Relaxed structures: Fm-3m Au(100) on I-43d Th3P4(100)

9 cells of Au(100) on 1 of Th3P4(100), with [01-1] along [001]; the film is strained by −0.8% and −0.8% in the plane and +1.3% along its normal. The learned potential PET-MAD placed the film on the substrate, for up to three pairs of terminations. DFT then relaxed up to 6 Å on each side of the interface, with the rest of the substrate held and the rest of the film rigid, and the same atoms of each slab alone.

The interface (Au54P44Th33), relaxed in r2SCAN+rVV10:
131
Lattice="8.6495 0 0 0 8.6495 0 0 0 48" pbc="T T F"
Th 4.012 1.067 6.502
P 3.296 7.074 6.669
P 1.468 1.735 6.863
Th 2.147 4.501 7.47
P 4.912 3.606 7.58
P 8.042 4.973 7.744
Th 5.563 6.391 8.329
Th 7.559 2.199 8.368
P 4.982 0.603 9.039
P 7.952 8.011 8.989
Th 2.078 8.625 9.377
P 1.489 2.854 9.877
P 2.863 5.871 9.861
Th 4.309 3.215 10.509
Th 8.644 5.421 10.533
P 7.156 2.82 11.144
P 5.806 5.821 11.15
Th 6.491 8.647 11.566
P 3.647 0.678 11.984
P 0.678 7.971 11.984
Th 1.081 2.162 12.662
Th 3.244 6.487 12.662
P 3.647 3.647 13.34
P 0.678 5.003 13.34
Th 6.487 4.325 13.743
P 7.165 1.484 14.146
P 5.809 7.165 14.146
Th 4.325 1.081 14.824
Th 0 7.568 14.824
P 1.484 1.484 15.503
P 2.841 7.165 15.503
Th 2.162 4.325 15.905
P 5.003 3.647 16.308
P 7.971 5.003 16.308
Th 7.568 2.162 16.987
Th 5.406 6.487 16.987
P 5.003 0.678 17.665
P 7.971 7.971 17.665
Th 2.162 0 18.068
P 1.484 2.841 18.471
P 2.841 5.809 18.471
Th 4.325 3.244 19.149
Th 0 5.406 19.149
P 7.165 2.841 19.827
P 5.809 5.809 19.827
Th 6.487 0 20.23
P 3.647 0.678 20.633
P 0.678 7.971 20.633
Th 1.081 2.162 21.311
Th 3.244 6.487 21.311
P 3.647 3.647 21.99
P 0.678 5.003 21.99
Th 6.487 4.325 22.393
P 7.165 1.484 22.796
P 5.809 7.165 22.796
Th 4.325 1.081 23.474
Th 0 7.568 23.474
P 1.484 1.484 24.152
P 2.841 7.165 24.152
Th 2.167 4.293 24.536
P 5.022 3.63 24.999
P 8.01 5.008 24.996
Th 5.456 6.49 25.608
Th 7.587 2.168 25.666
P 5.004 0.72 26.268
P 8.002 7.978 26.304
Th 2.209 0.08 26.706
P 2.855 5.94 26.845
P 1.53 2.88 27.188
Th 4.363 3.382 27.88
Th 0.133 5.437 27.859
P 7.196 2.759 28.55
P 5.896 5.796 28.537
Th 6.342 8.625 28.729
P 0.521 8.071 29.027
Au 3.371 6.147 29.155
P 3.665 0.973 29.336
Th 0.956 2.046 30.007
Au 1.41 4.986 30.716
Au 7.111 5.454 30.704
Au 6.673 2.486 30.983
Au 3.818 2.586 31.141
Au 4.214 8.056 31.176
Au 1.334 7.859 31.281
Au 4.294 5.231 31.479
Au 7.172 8.244 31.541
Au 8.464 3.922 32.707
Au 2.713 0.955 33.203
Au 5.562 1.033 33.246
Au 8.621 1.209 33.204
Au 2.589 3.829 33.282
Au 5.707 3.82 33.309
Au 5.687 6.737 33.34
Au 8.556 6.623 33.365
Au 2.758 6.724 33.352
Au 4.202 2.408 35.348
Au 7.126 2.433 35.32
Au 1.32 8.202 35.348
Au 7.126 8.219 35.331
Au 1.319 2.426 35.359
Au 1.336 5.265 35.367
Au 4.221 5.285 35.361
Au 7.105 5.278 35.363
Au 4.236 8.209 35.366
Au 2.784 0.976 37.424
Au 5.667 0.976 37.424
Au 8.55 0.976 37.424
Au 2.784 3.859 37.424
Au 5.667 3.859 37.424
Au 8.55 3.859 37.424
Au 2.784 6.742 37.424
Au 5.667 6.742 37.424
Au 8.55 6.742 37.424
Au 1.337 2.407 39.521
Au 4.22 2.407 39.521
Au 7.103 2.407 39.521
Au 1.337 5.29 39.521
Au 4.22 5.29 39.521
Au 7.103 5.29 39.521
Au 1.337 8.173 39.521
Au 4.22 8.173 39.521
Au 7.103 8.173 39.521
Au 2.78 0.967 41.593
Au 5.663 0.967 41.593
Au 8.546 0.967 41.593
Au 2.78 3.85 41.593
Au 5.663 3.85 41.593
Au 8.546 3.85 41.593
Au 2.78 6.733 41.593
Au 5.663 6.733 41.593
Au 8.546 6.733 41.593

The strained slab of Fm-3m Au(100) alone (Au54), relaxed in r2SCAN+rVV10:
54
Lattice="8.6495 0 0 0 8.6495 0 0 0 24" pbc="T T F"
Au 1.524 2.41 6.886
Au 4.408 2.41 6.887
Au 7.291 2.411 6.886
Au 1.524 5.293 6.887
Au 4.407 5.293 6.886
Au 7.29 5.294 6.886
Au 1.524 8.177 6.886
Au 4.407 8.176 6.886
Au 7.29 8.178 6.886
Au 0.081 0.969 8.91
Au 2.964 0.969 8.909
Au 5.847 0.969 8.909
Au 0.08 3.852 8.91
Au 2.964 3.852 8.909
Au 5.847 3.852 8.91
Au 0.08 6.735 8.909
Au 2.963 6.735 8.909
Au 5.846 6.735 8.909
Au 1.519 2.41 10.968
Au 4.402 2.411 10.968
Au 7.286 2.411 10.968
Au 1.518 5.294 10.968
Au 4.401 5.294 10.968
Au 7.285 5.294 10.968
Au 1.518 8.177 10.968
Au 4.402 8.177 10.968
Au 7.285 8.177 10.968
Au 0.073 0.968 13.044
Au 2.957 0.968 13.044
Au 5.84 0.968 13.044
Au 0.073 3.851 13.044
Au 2.957 3.851 13.044
Au 5.84 3.851 13.044
Au 0.073 6.734 13.044
Au 2.957 6.734 13.044
Au 5.84 6.734 13.044
Au 1.509 2.399 15.141
Au 4.392 2.399 15.141
Au 7.276 2.399 15.141
Au 1.509 5.282 15.141
Au 4.392 5.282 15.141
Au 7.276 5.282 15.141
Au 1.509 8.166 15.141
Au 4.392 8.166 15.141
Au 7.276 8.166 15.141
Au 0.07 0.959 17.213
Au 2.953 0.959 17.213
Au 5.836 0.959 17.213
Au 0.07 3.842 17.213
Au 2.953 3.842 17.213
Au 5.836 3.842 17.213
Au 0.07 6.725 17.213
Au 2.953 6.725 17.213
Au 5.836 6.725 17.213
